Relaxed surfaces of ScAlN2 (R-3m)

Miller indices refer to the conventional cell with roughly a = 3.0 Å, c = 14.6 Å. A slab's termination, or an adsorbate's site, needn't be the most stable one. Unless it was free, the lattice is the bulk crystal's, which may come from another functional.

A (10-14) slab (7 Al, 14 N and 7 Sc atoms), relaxed in r2SCAN+rVV10:
28
Lattice="3.0322 0 0 0 6.0286 0 0 0 27.8406" pbc="T T F"
Sc 1.516 1.439 7.434
N 0 3.067 7.464
N 0 5.883 7.531
Al 1.516 4.498 7.641
N 1.516 1.385 9.642
Sc 0 2.956 9.627
N 1.516 4.572 9.617
Al 0 6.009 9.631
N 0 0.077 11.72
Al 1.516 1.49 11.793
N 0 2.91 11.837
Sc 1.516 4.503 11.773
Sc 0 0 13.92
N 1.516 1.587 13.867
Al 0 3.014 13.92
N 1.516 4.442 13.974
N 0 3.118 16.004
Al 1.516 4.538 16.047
Sc 1.516 1.526 16.068
N 0 5.952 16.121
Al 0 0.019 18.209
N 1.516 1.457 18.224
Sc 0 3.072 18.214
N 1.516 4.644 18.198
Al 1.516 1.53 20.199
N 0 0.146 20.309
N 0 2.961 20.377
Sc 1.516 4.59 20.407
